Relaxed surfaces of Sc3Ni2Al4 (Cmcm)

Miller indices refer to the conventional cell with roughly a = 15.7 Å, b = 9.1 Å, c = 8.4 Å. A slab's termination, or an adsorbate's site, needn't be the most stable one. Unless it was free, the lattice is the bulk crystal's, which may come from another functional.

A (010) slab with Al2Ni4Sc21 beyond the crystal's formula (Al70Ni38Sc72, net moment 7.5 μB), relaxed in r2SCAN:
180
Lattice="15.525 0 0 0 16.5507 0 0 0 25.5365" pbc="T T F"
Al 5.171 2.064 7.419
Al 10.337 2.065 7.421
Al 10.257 10.348 7.435
Sc 2.651 8.88 7.541
Sc 2.643 11.822 7.55
Sc 2.518 0.559 7.585
Sc 12.997 0.565 7.587
Sc 2.522 3.565 7.578
Sc 12.99 3.566 7.584
Sc 12.951 8.856 7.574
Sc 12.959 11.837 7.577
Sc 7.753 0.599 7.655
Sc 7.753 3.534 7.651
Sc 7.619 8.923 7.67
Ni 5.053 10.35 7.749
Sc 7.618 11.769 7.672
Ni 0.009 2.064 7.787
Ni 0.097 10.351 7.776
Al 2.598 6.222 8.824
Al 12.922 6.214 8.824
Al 2.596 14.467 8.85
Al 12.931 14.475 8.839
Al 7.732 6.22 8.856
Al 7.732 14.468 8.863
Sc -0.001 4.588 9.042
Sc 0.035 7.856 9.008
Sc 0.033 12.836 9.036
Sc 5.188 4.609 9.076
Sc 10.319 4.601 9.074
Sc 10.285 7.838 9.058
Sc 5.176 7.896 9.097
Sc 5.176 12.794 9.103
Sc 10.286 12.85 9.062
Sc 5.189 16.076 9.085
Sc 10.321 16.086 9.078
Sc 15.522 16.098 9.069
Al 14.2 10.345 9.74
Al 1.333 2.067 9.764
Al 3.965 2.067 9.777
Ni 6.448 2.067 9.757
Ni 9.068 2.068 9.758
Al 11.556 2.069 9.777
Al 14.189 2.069 9.761
Al 1.349 10.346 9.769
Al 3.956 10.346 9.818
Ni 9.057 10.345 9.79
Al 11.548 10.344 9.771
Ni 6.462 10.345 9.882
Ni 2.634 4.143 10.485
Ni 12.891 4.145 10.491
Al 7.757 4.178 10.503
Al 7.759 8.231 10.538
Ni 2.617 8.276 10.525
Ni 12.894 8.278 10.479
Ni 2.617 12.416 10.538
Ni 12.895 12.41 10.49
Al 7.759 12.456 10.541
Ni 2.634 16.542 10.499
Al 7.758 16.511 10.507
Ni 12.892 16.544 10.502
Al 1.326 6.207 11.188
Al 3.941 6.218 11.191
Al 11.58 6.214 11.19
Al 14.187 6.214 11.192
Al 1.33 14.481 11.224
Al 3.941 14.47 11.209
Al 11.583 14.474 11.193
Al 14.191 14.474 11.216
Ni 6.432 6.197 11.27
Ni 9.097 6.205 11.26
Ni 6.431 14.492 11.277
Ni 9.098 14.483 11.262
Sc 5.192 0.474 12.004
Sc 10.332 0.474 12.003
Al 2.558 2.068 12.045
Al 7.766 2.07 11.975
Al 12.962 2.07 12.049
Sc 15.517 3.596 12.031
Sc 5.194 3.662 12.002
Sc 10.33 3.668 12.003
Sc 10.329 8.749 12.006
Sc 5.208 8.761 12.035
Sc 15.515 8.822 12.028
Al 7.775 10.343 12.015
Al 12.964 10.343 12.041
Sc 5.206 11.927 12.037
Sc 10.331 11.935 12.006
Sc -0.001 0.548 12.062
Al 2.553 10.346 12.064
Sc 15.522 11.861 12.06
Sc 2.557 4.624 13.5
Sc 12.957 4.615 13.531
Sc 7.766 4.69 13.476
Al 5.209 6.205 13.472
Al 10.324 6.207 13.495
Al 15.512 6.208 13.522
Sc 7.773 7.729 13.509
Sc 2.555 7.79 13.501
Sc 12.959 7.802 13.53
Sc 2.568 12.889 13.534
Sc 12.958 12.883 13.534
Sc 7.771 12.955 13.506
Al 5.205 14.483 13.491
Al 10.325 14.481 13.487
Sc 7.764 16.003 13.474
Sc 2.571 16.076 13.533
Sc 12.956 16.076 13.534
Al 15.522 14.481 13.561
Ni 1.331 2.059 14.259
Al 3.821 2.081 14.327
Al 6.433 2.069 14.313
Al 9.096 2.077 14.32
Al 11.704 2.077 14.343
Ni 14.189 2.068 14.275
Al 3.821 10.333 14.346
Al 6.437 10.344 14.349
Al 9.1 10.336 14.344
Al 11.707 10.337 14.346
Ni 14.19 10.345 14.276
Ni 1.331 10.354 14.266
Al 0.005 0.04 15.029
Ni 5.128 0.009 15.037
Ni 10.395 0.007 15.035
Al 0.003 4.094 14.995
Ni 5.145 4.135 14.999
Ni 10.392 4.141 15.046
Al 0.004 8.32 14.999
Ni 5.145 8.274 15.012
Al 0.006 12.373 15.034
Ni 10.397 12.406 15.045
Ni 10.393 8.273 15.057
Ni 5.128 12.408 15.051
Ni 1.301 6.206 15.654
Al 3.806 6.205 15.718
Ni 14.23 6.206 15.747
Al 6.414 6.205 15.768
Al 9.088 6.206 15.796
Al 11.739 6.207 15.766
Ni 1.314 14.484 15.78
Al 3.798 14.484 15.76
Al 6.43 14.483 15.773
Al 9.098 14.482 15.775
Al 11.732 14.482 15.76
Ni 14.22 14.483 15.779
Sc 2.587 3.757 16.434
Sc 2.587 8.655 16.44
Sc 2.573 0.474 16.452
Sc 7.765 0.453 16.468
Sc 12.966 0.464 16.458
Sc 7.73 3.715 16.5
Sc 13.001 3.7 16.475
Sc 7.727 8.694 16.528
Sc 13.003 8.712 16.478
Sc 2.574 11.941 16.46
Sc 12.968 11.95 16.463
Sc 7.764 11.962 16.495
Al 0.031 2.083 16.673
Al 5.167 2.084 16.687
Al 10.357 2.076 16.697
Al 0.03 10.331 16.68
Al 5.164 10.329 16.712
Al 10.366 10.337 16.713
Ni 7.754 14.487 17.75
Ni 2.71 6.201 17.787
Ni 7.665 6.199 17.76
Sc 0.145 4.782 17.864
Sc 0.144 7.628 17.866
Sc 0.01 13.017 17.885
Sc 0.009 15.952 17.882
Sc 10.291 15.986 17.949
Sc 5.119 4.728 17.987
Sc 10.329 4.713 17.96
Sc 5.112 7.67 17.995
Sc 10.337 7.694 17.963
Sc 5.24 12.986 17.959
Sc 10.297 12.984 17.953
Sc 5.245 15.991 17.951
Al 13.03 6.203 18.101
Al 2.592 14.487 18.118
Al 12.95 14.486 18.116

A (010) slab with Al2 beyond the crystal's formula (Al50Ni24Sc36, net moment 2.6 μB), relaxed in r2SCAN:
110
Lattice="8.2753 0 0 0 15.525 0 0 0 29.8914" pbc="T T F"
Al 6.207 7.763 8.299
Al 2.069 2.609 8.761
Al 2.069 7.763 8.819
Al 2.069 12.916 8.761
Sc 0.507 0 8.927
Sc 3.631 0 8.927
Sc 0.413 5.235 8.95
Sc 3.724 5.235 8.95
Sc 0.414 10.29 8.95
Sc 3.724 10.29 8.95
Al 6.207 1.287 9.677
Al 6.207 14.238 9.677
Al 6.207 3.858 9.776
Al 6.207 11.667 9.776
Ni 6.207 6.187 9.957
Ni 6.207 9.338 9.957
Al 0.013 7.763 10.419
Al 4.125 7.763 10.419
Ni 4.169 2.586 10.485
Ni 8.244 2.586 10.485
Ni 4.169 12.939 10.485
Ni 8.244 12.939 10.485
Al 2.069 3.948 11.042
Al 2.069 11.578 11.042
Al 2.069 1.332 11.096
Ni 2.069 6.422 11.148
Ni 2.069 9.103 11.148
Al 2.069 14.193 11.096
Sc 4.602 5.18 11.925
Sc 7.811 5.18 11.925
Al 6.207 7.763 11.931
Sc 4.602 10.345 11.925
Sc 7.811 10.345 11.925
Sc 4.653 0 11.956
Sc 7.76 0 11.956
Al 6.207 2.508 12.013
Al 6.207 13.017 12.013
Sc 0.474 2.55 13.447
Sc 3.663 2.55 13.447
Al 2.069 5.197 13.378
Sc 0.548 7.762 13.422
Sc 3.589 7.762 13.422
Al 2.069 10.328 13.378
Sc 0.474 12.975 13.447
Sc 3.663 12.975 13.447
Al 2.069 0 13.462
Ni 6.207 1.324 14.209
Al 6.207 6.429 14.213
Al 6.207 9.096 14.213
Ni 6.207 14.201 14.209
Al 6.207 3.806 14.254
Al 6.207 11.719 14.254
Al 0 0 14.946
Al 4.138 0 14.946
Ni 0 5.128 14.946
Ni 4.138 5.128 14.946
Ni 0 10.397 14.946
Ni 4.138 10.397 14.946
Al 2.069 3.806 15.637
Al 2.069 11.719 15.637
Ni 2.069 1.324 15.682
Al 2.069 6.429 15.678
Al 2.069 9.095 15.678
Ni 2.069 14.201 15.682
Al 6.207 0 16.429
Sc 4.612 2.55 16.445
Sc 7.801 2.55 16.445
Sc 4.612 12.975 16.445
Sc 7.801 12.975 16.445
Al 6.207 5.197 16.513
Sc 4.686 7.762 16.469
Sc 7.727 7.762 16.469
Al 6.207 10.328 16.513
Sc 0.515 0 17.935
Sc 3.622 0 17.935
Al 2.069 2.508 17.878
Al 2.069 13.017 17.878
Sc 0.464 5.179 17.966
Sc 3.674 5.179 17.966
Al 2.069 7.762 17.96
Sc 0.464 10.345 17.967
Sc 3.674 10.345 17.967
Ni 6.207 6.422 18.743
Ni 6.207 9.103 18.743
Al 6.207 1.332 18.795
Al 6.207 3.947 18.85
Al 6.207 11.577 18.85
Al 6.207 14.193 18.795
Ni 0.031 2.586 19.406
Ni 4.106 2.586 19.406
Ni 0.031 12.939 19.406
Ni 4.106 12.939 19.406
Al 4.151 7.762 19.472
Al 8.263 7.762 19.472
Ni 2.069 6.187 19.934
Ni 2.069 9.338 19.935
Al 2.069 3.858 20.115
Al 2.069 11.667 20.115
Al 2.069 1.287 20.215
Al 2.069 14.238 20.215
Sc 4.551 5.235 20.941
Sc 7.862 5.235 20.941
Sc 4.551 10.29 20.941
Sc 7.862 10.29 20.941
Sc 4.644 0 20.965
Sc 7.769 0 20.965
Al 6.207 2.609 21.13
Al 6.207 7.762 21.072
Al 6.207 12.916 21.13
Al 2.069 7.762 21.592

A (010) slab with Al6Sc30 beyond the crystal's formula (Al70Ni32Sc78, net moment 23.1 μB), relaxed in r2SCAN:
180
Lattice="15.525 0 0 0 16.5507 0 0 0 25.5365" pbc="T T F"
Sc 0.007 2.077 7.02
Sc 15.506 10.336 7.011
Sc 5.237 10.339 7.064
Al 5.277 2.077 7.496
Al 10.249 2.075 7.492
Al 10.337 10.338 7.484
Sc 2.738 0.513 7.565
Sc 12.791 0.513 7.553
Sc 2.737 3.643 7.574
Sc 12.792 3.638 7.559
Sc 2.587 8.713 7.579
Sc 12.837 8.746 7.574
Sc 12.835 11.929 7.568
Sc 2.588 11.96 7.571
Sc 7.764 0.596 7.703
Sc 7.763 3.563 7.698
Sc 7.857 8.828 7.685
Sc 7.858 11.846 7.685
Al 2.639 6.184 8.906
Al 7.775 6.193 8.943
Al 12.88 6.191 8.893
Al 2.642 14.506 8.879
Al 7.775 14.496 8.93
Al 12.879 14.497 8.873
Sc 15.519 16.063 8.948
Sc 15.521 4.629 8.967
Sc 15.512 7.758 8.993
Sc 5.238 12.854 9.043
Sc 15.509 12.928 8.973
Sc 5.238 7.832 9.057
Sc 10.294 16.094 9.15
Sc 5.241 4.599 9.165
Sc 10.292 4.597 9.158
Sc 10.31 7.814 9.16
Sc 10.312 12.871 9.153
Sc 5.24 16.093 9.152
Al 1.348 2.072 9.631
Al 14.182 2.071 9.622
Al 1.309 10.342 9.631
Al 14.19 10.342 9.626
Al 3.985 10.341 9.685
Ni 6.477 10.342 9.705
Al 3.999 2.071 9.807
Ni 6.471 2.07 9.839
Ni 9.06 2.07 9.844
Al 11.531 2.071 9.799
Ni 9.078 10.343 9.825
Al 11.539 10.341 9.809
Ni 2.669 0.001 10.504
Ni 12.861 0.004 10.496
Ni 2.672 4.142 10.515
Ni 12.865 4.136 10.51
Ni 2.632 8.26 10.508
Ni 12.874 8.27 10.504
Ni 2.632 12.423 10.496
Ni 12.87 12.416 10.491
Al 7.763 4.174 10.59
Al 7.758 8.233 10.564
Al 7.759 12.457 10.557
Al 7.764 16.513 10.583
Al 1.34 6.193 11.211
Al 3.955 6.219 11.245
Al 14.2 6.199 11.197
Al 1.335 14.495 11.177
Al 3.957 14.469 11.217
Al 11.58 14.485 11.242
Al 14.195 14.49 11.174
Ni 6.434 6.204 11.327
Ni 9.09 6.206 11.324
Al 11.582 6.204 11.254
Ni 6.436 14.484 11.301
Ni 9.092 14.482 11.316
Sc 0.007 0.541 11.965
Sc 5.202 0.477 12.049
Al 2.538 2.079 12.014
Al 7.759 2.066 12.041
Al 12.994 2.068 12.002
Sc 0.012 3.602 11.98
Sc 0.024 8.809 11.976
Sc 5.193 8.75 11.996
Al 2.565 10.335 11.968
Al 7.747 10.347 12.002
Al 12.999 10.345 12
Sc 0.019 11.875 11.961
Sc 5.198 11.929 11.985
Sc 10.309 11.942 12.044
Sc 10.316 0.478 12.05
Sc 5.197 3.669 12.057
Sc 10.313 3.659 12.058
Sc 10.307 8.748 12.051
Sc 12.978 4.609 13.493
Al 0.016 6.204 13.535
Al 10.288 6.206 13.537
Sc 2.569 7.8 13.541
Sc 12.981 7.802 13.486
Sc 2.565 12.882 13.48
Sc 12.975 12.892 13.478
Al 0.003 14.485 13.495
Al 5.224 14.471 13.523
Al 10.293 14.483 13.535
Sc 2.56 16.073 13.488
Sc 12.972 16.073 13.486
Sc 2.565 4.622 13.551
Sc 7.743 4.676 13.575
Al 5.197 6.216 13.568
Sc 7.738 7.741 13.56
Sc 7.751 12.949 13.557
Sc 7.755 16.01 13.572
Ni 1.327 2.067 14.235
Ni 14.195 2.068 14.221
Ni 1.328 10.347 14.209
Ni 14.198 10.345 14.212
Al 3.806 2.082 14.319
Al 11.707 2.066 14.294
Al 3.807 10.332 14.292
Al 11.705 10.347 14.282
Al 6.422 10.358 14.325
Al 9.087 10.352 14.339
Al 6.428 2.055 14.359
Al 9.092 2.061 14.362
Al -0.001 12.376 14.947
Ni 5.094 -0.001 15.033
Al 15.523 0.038 14.953
Al 0.003 4.094 14.98
Ni 5.13 4.128 15.04
Ni 10.417 4.135 15.046
Al 0.004 8.318 14.972
Ni 5.13 8.291 15.028
Ni 10.414 8.281 15.033
Ni 5.091 12.409 15.022
Ni 10.423 12.415 15.027
Ni 10.426 16.546 15.04
Al 11.748 6.209 15.727
Ni 14.21 6.208 15.712
Ni 1.291 14.48 15.698
Al 3.763 14.48 15.73
Al 11.757 14.479 15.737
Ni 14.228 14.48 15.692
Ni 1.286 6.208 15.831
Al 3.777 6.21 15.851
Al 6.454 6.209 15.905
Al 9.098 6.209 15.911
Al 6.415 14.479 15.905
Al 9.106 14.48 15.914
Sc 2.522 0.457 16.384
Sc 12.994 0.456 16.387
Sc 12.976 3.679 16.383
Sc 12.977 8.737 16.377
Sc 2.522 11.951 16.371
Sc 12.995 11.954 16.378
Sc 2.525 3.697 16.493
Sc 2.524 8.719 16.479
Sc 7.775 8.793 16.544
Sc 7.769 0.488 16.589
Al 15.513 2.055 16.607
Sc 7.778 3.623 16.564
Al 5.123 10.366 16.63
Al 10.408 10.359 16.644
Al 15.513 10.358 16.594
Sc 7.767 11.922 16.569
Al 5.121 2.045 16.657
Al 10.409 2.054 16.663
Sc -0.001 12.988 17.839
Sc -0.001 15.955 17.834
Sc 15.429 4.705 17.852
Sc 15.43 7.723 17.852
Sc 5.175 4.591 17.965
Sc 10.452 4.621 17.968
Sc 5.176 7.838 17.958
Sc 10.451 7.805 17.963
Sc 5.025 12.908 17.963
Sc 10.496 12.913 17.978
Al 2.486 14.474 18.041
Al 13.039 14.475 18.045
Sc 5.024 16.038 17.972
Sc 10.496 16.037 17.983
Al 12.95 6.212 18.053
Sc 2.525 6.212 18.472
Sc 7.782 6.215 18.525
Sc 7.755 14.473 18.516

A (010) slab with Al12Sc6 beyond the crystal's formula (Al44Ni16Sc30), relaxed in r2SCAN:
90
Lattice="8.2753 0 0 0 15.525 0 0 0 25.5365" pbc="T T F"
Al 6.171 0.028 7.386
Al 6.231 5.29 7.518
Sc 7.65 2.644 7.611
Sc 4.727 7.766 7.625
Al 6.246 10.265 7.573
Sc 4.792 12.899 7.598
Al 4.749 2.641 8.022
Al 7.687 12.784 8.001
Al 7.51 7.816 8.116
Al 2.089 2.627 8.727
Al 2.062 12.881 8.733
Al 2.05 7.767 8.849
Sc 3.649 0.022 8.907
Sc 0.469 15.457 8.873
Sc 3.677 5.205 9.009
Sc 0.461 5.267 9.015
Sc 0.52 10.29 9.059
Sc 3.703 10.312 9.108
Al 6.254 1.306 9.802
Al 6.171 14.209 9.784
Al 6.257 4.005 9.854
Ni 6.198 6.449 9.883
Ni 6.214 9.094 9.918
Al 6.199 11.523 9.898
Ni 8.253 2.625 10.531
Al 4.112 7.756 10.534
Ni 4.169 12.906 10.531
Ni 4.15 2.629 10.555
Al 0.058 7.769 10.639
Ni 8.265 12.892 10.553
Al 2.068 1.337 11.114
Al 2.059 3.951 11.136
Al 2.077 14.199 11.108
Ni 2.071 6.433 11.231
Ni 2.083 9.093 11.24
Al 2.075 11.586 11.168
Sc 7.775 -0.001 11.949
Sc 4.657 0.022 12.022
Sc 4.62 5.183 11.997
Sc 7.813 5.201 12.046
Sc 7.8 10.33 12.046
Al 6.199 2.557 12.093
Al 6.2 7.756 12.065
Sc 4.618 10.313 12.065
Al 6.207 12.988 12.093
Al 2.076 5.206 13.443
Al 2.068 10.3 13.444
Al 2.075 0.007 13.471
Sc 0.462 2.561 13.49
Sc 3.655 2.579 13.539
Sc 3.618 7.741 13.515
Sc 0.475 12.957 13.491
Sc 3.657 12.975 13.471
Sc 0.5 7.764 13.587
Ni 6.204 1.329 14.306
Ni 6.192 14.194 14.297
Al 6.216 3.811 14.401
Al 6.207 6.426 14.423
Al 6.198 9.089 14.428
Al 6.201 11.701 14.369
Al 8.217 15.519 14.898
Al 4.163 0.007 15.003
Ni 0.022 5.138 15.006
Ni 4.126 5.134 14.981
Ni 0.01 10.395 14.983
Ni 4.106 10.382 15.005
Al 2.076 11.764 15.639
Ni 2.062 14.194 15.619
Ni 2.077 1.313 15.653
Al 2.018 3.758 15.683
Al 2.022 6.457 15.735
Al 2.104 9.079 15.753
Sc 4.572 12.975 16.429
Sc 7.815 2.496 16.522
Sc 4.599 2.557 16.527
Sc 7.755 12.997 16.477
Sc 4.627 7.74 16.63
Sc 7.806 7.83 16.663
Al 6.226 15.52 16.688
Al 6.186 5.135 16.809
Al 6.214 10.406 16.803
Al 0.765 15.472 17.42
Al 3.526 5.122 17.515
Al 0.588 10.504 17.536
Sc 0.625 5.118 17.926
Sc 3.483 10.389 17.938
Sc 3.548 15.522 17.911
Al 2.044 2.472 18.018
Al 2.029 13.023 17.964
Al 2.105 7.735 18.15

A (010) slab with Al12Sc6 beyond the crystal's formula (Al52Ni20Sc36, net moment 5.1 μB), relaxed in r2SCAN:
108
Lattice="8.2753 0 0 0 15.525 0 0 0 27.0085" pbc="T T F"
Al 2.069 0 7.279
Al 2.069 5.188 7.329
Al 2.069 10.337 7.329
Sc 0.523 2.606 7.471
Sc 3.615 2.606 7.471
Sc 0.501 7.762 7.495
Sc 3.636 7.762 7.495
Sc 0.523 12.919 7.471
Sc 3.615 12.919 7.471
Al 6.207 1.384 8.169
Al 6.207 6.48 8.229
Al 6.207 9.045 8.229
Al 6.207 14.141 8.169
Al 6.207 3.9 8.257
Al 6.207 11.625 8.257
Al 0.137 0 9.018
Al 4.001 0 9.018
Ni 4.174 5.188 9.041
Ni 8.239 5.188 9.041
Ni 4.174 10.337 9.041
Ni 8.239 10.337 9.041
Al 2.069 3.852 9.628
Al 2.069 11.673 9.628
Ni 2.069 1.382 9.726
Al 2.069 6.441 9.665
Al 2.069 9.083 9.665
Ni 2.069 14.143 9.726
Al 6.207 0 10.533
Sc 4.594 2.592 10.479
Sc 7.819 2.592 10.479
Al 6.207 5.225 10.55
Sc 4.665 7.762 10.521
Sc 7.748 7.762 10.521
Al 6.207 10.3 10.55
Sc 4.594 12.933 10.479
Sc 7.819 12.933 10.479
Al 2.069 2.57 11.945
Al 2.069 12.955 11.945
Sc 0.547 0 11.987
Sc 3.591 0 11.987
Sc 0.47 5.217 12.006
Sc 3.667 5.217 12.006
Al 2.069 7.762 12.026
Sc 0.47 10.308 12.006
Sc 3.667 10.308 12.006
Al 6.207 1.34 12.767
Al 6.207 3.963 12.807
Ni 6.207 6.441 12.761
Ni 6.207 9.084 12.761
Al 6.207 11.562 12.807
Al 6.207 14.185 12.767
Ni 0 2.637 13.504
Ni 4.138 2.637 13.504
Al 0 7.762 13.504
Al 4.138 7.762 13.504
Ni 0 12.888 13.504
Ni 4.138 12.888 13.504
Al 2.069 1.34 14.241
Al 2.069 3.963 14.202
Ni 2.069 6.441 14.248
Ni 2.069 9.084 14.248
Al 2.069 11.562 14.202
Al 2.069 14.185 14.241
Sc 4.685 0 15.022
Sc 7.728 0 15.022
Sc 4.608 5.217 15.003
Sc 7.805 5.217 15.003
Al 6.207 7.762 14.983
Sc 4.608 10.308 15.003
Sc 7.805 10.308 15.003
Al 6.207 2.57 15.063
Al 6.207 12.955 15.063
Al 2.069 0 16.475
Sc 0.457 2.592 16.53
Sc 3.681 2.592 16.53
Al 2.069 5.225 16.459
Sc 0.528 7.762 16.488
Sc 3.61 7.762 16.488
Al 2.069 10.3 16.459
Sc 0.457 12.933 16.53
Sc 3.681 12.933 16.53
Ni 6.207 1.382 17.283
Al 6.207 6.441 17.343
Al 6.207 9.083 17.343
Ni 6.207 14.143 17.283
Al 6.207 3.852 17.38
Al 6.207 11.673 17.38
Al 4.275 0 17.991
Al 8.138 0 17.991
Ni 0.036 5.188 17.968
Ni 4.102 5.188 17.968
Ni 0.036 10.337 17.968
Ni 4.102 10.337 17.968
Al 2.069 1.384 18.84
Al 2.069 3.9 18.751
Al 2.069 6.48 18.779
Al 2.069 9.045 18.779
Al 2.069 11.625 18.751
Al 2.069 14.141 18.84
Sc 4.661 2.606 19.537
Sc 7.752 2.606 19.537
Sc 4.639 7.762 19.514
Sc 7.774 7.762 19.514
Sc 4.661 12.919 19.537
Sc 7.752 12.919 19.537
Al 6.207 0 19.73
Al 6.207 5.188 19.679
Al 6.207 10.337 19.679
